Computed properties of Sr5Nb2V2O15 (P3m1)

This crystal was derived from Sr5Nb4O15 (P-3m1; itself a constructed crystal) by replacing 50% of the Nb by V in an ordered pattern.

HSE06: hybrid DFT (VASP), gave the structure
r2SCAN: meta-GGA DFT (VASP), relaxed for itself
PET-OMAD-S: machine-learned potential, relaxed for itself

Computing times, on virtual CPUs of a shared Intel Xeon server
Method | k-points | One run
HSE06 (VASP) | 3×3×1 | 13 min on 16 CPUs
r2SCAN (VASP) | 5×5×2 | 4.3 min on 6 CPUs
TASK (VASP) | 5×5×2 | 17 min on 4 CPUs
r2SCANh (VASP) | 3×3×1 | 8.2 min on 16 CPUs
PET-OMAD-S | n/a | under 1 s on 1 CPU
One run is the wall time to compute the 24-atom cell from scratch, at fixed geometry with those k-points, plus any analysis of its bands, orbitals and charges, which differs between methods. Semilocal runs correct the energies, forces and stresses of HSE06 (VASP) for a coarse k-mesh, and a single run's time leaves them out.

The HSE06 k-mesh is coarse, which can put its gap about 0.1 eV off.

data_Sr5Nb2V2O15
_symmetry_space_group_name_H-M 'P3m1'
_symmetry_Int_Tables_number 156
_cell_length_a 5.535
_cell_length_b 5.535
_cell_length_c 11.297
_cell_angle_alpha 90
_cell_angle_beta 90
_cell_angle_gamma 120
loop_
_atom_site_label
_atom_site_fract_x
_atom_site_fract_y
_atom_site_fract_z
O1 0.0081 0.5041 0.9975
O2 0.1732 0.3464 0.8101
O3 0.3295 0.1647 0.1956
O4 0.16 0.3201 0.3876
O5 0.3391 0.1695 0.6089
Sr1 0 0 0.0051
Sr2 0.3333 0.6667 0.2078
Sr3 0.6667 0.3333 0.7936
Sr4 0.3333 0.6667 0.5671
Sr5 0.6667 0.3333 0.4256
V1 0 0 0.3228
Nb1 0 0 0.6817
V2 0.3333 0.6667 0.8919
Nb2 0.6667 0.3333 0.1055

Property | Method and value
Band gap (eV) | HSE06 gives 2.97, r2SCAN gives 1.86
Formation energy (eV/atom) | HSE06 gives −2.934, r2SCAN gives −3.128
Volume per atom (Å³) | HSE06 gives 12.49, r2SCAN gives 12.56, PET-OMAD-S gives 12.32
Harmonic-mean electron mass (m_e) | r2SCAN gives 1.474

In HSE06 the gap is nearly direct; the conduction edge is mainly V d.

At 0 K, PET-OMAD-S finds it unstable, with imaginary vibration at the zone centre (down to 97i cm⁻¹).